Relaxed point defects in TcSc4Pt11 (I4/mmm)

Each is one defect in a periodic cell, named by the atoms that it adds and removes. Nearby atoms may have rearranged, and its site needn't be the most stable one. Unless it was free, the lattice is the bulk crystal's, which may come from another functional.

One Sc vacancy (Pt44Sc15Tc4, net moment 1.2 μB), relaxed in r2SCAN:
63
Lattice="-7.9704 0 -7.948 0 -7.9704 -7.948 -15.9407 -15.9407 -15.8959" pbc="T T T"
Pt -19.93 -21.921 -25.884
Pt -21.921 -19.93 -25.884
Sc -17.997 -21.845 -23.844
Sc -21.845 -17.997 -23.844
Sc -17.963 -17.963 -23.844
Tc -15.944 -15.944 -23.844
Pt -15.915 -21.904 -21.942
Pt -15.937 -17.938 -21.909
Pt -21.904 -15.915 -21.942
Pt -17.938 -15.937 -21.909
Pt -13.947 -19.958 -21.827
Pt -19.958 -13.947 -21.827
Sc -17.893 -17.893 -19.853
Sc -13.984 -17.908 -19.866
Pt -15.938 -15.938 -19.855
Sc -17.908 -13.984 -19.866
Sc -13.985 -13.985 -19.866
Tc -11.961 -11.961 -19.86
Pt -11.951 -17.933 -17.945
Pt -11.987 -13.947 -17.913
Pt -17.933 -11.951 -17.945
Pt -13.947 -11.987 -17.913
Pt -13.934 -15.915 -17.798
Pt -9.968 -15.937 -17.831
Pt -15.915 -13.934 -17.798
Pt -15.937 -9.968 -17.831
Pt -11.971 -15.921 -15.896
Tc -15.811 -15.811 -15.896
Sc -10.007 -13.916 -15.896
Pt -15.921 -11.971 -15.896
Pt -12.004 -12.004 -15.896
Pt -7.972 -11.96 -15.896
Sc -13.916 -10.007 -15.896
Sc -10.034 -10.034 -15.896
Pt -11.96 -7.972 -15.896
Pt -7.976 -13.953 -13.959
Pt -7.964 -9.947 -13.994
Pt -13.953 -7.976 -13.959
Pt -9.947 -7.964 -13.994
Pt -9.969 -11.962 -13.86
Pt -5.98 -11.96 -13.856
Pt -11.962 -9.969 -13.86
Pt -11.96 -5.98 -13.856
Tc -11.961 -11.961 -11.932
Pt -7.97 -11.956 -11.927
Sc -9.923 -9.923 -11.939
Sc -6.014 -9.938 -11.926
Pt -11.956 -7.97 -11.927
Pt -7.968 -7.968 -11.937
Pt -3.985 -7.97 -11.916
Sc -9.938 -6.014 -11.926
Sc -6.014 -6.014 -11.926
Pt -7.97 -3.985 -11.916
Pt -3.992 -9.969 -9.984
Pt -9.969 -3.992 -9.984
Pt -5.983 -7.976 -9.885
Pt -1.977 -7.964 -9.85
Pt -7.976 -5.983 -9.885
Pt -7.964 -1.977 -9.85
Sc -5.953 -5.953 -7.948
Pt -3.986 -3.986 -7.948
Pt -1.993 -3.98 -5.898
Pt -3.98 -1.993 -5.898
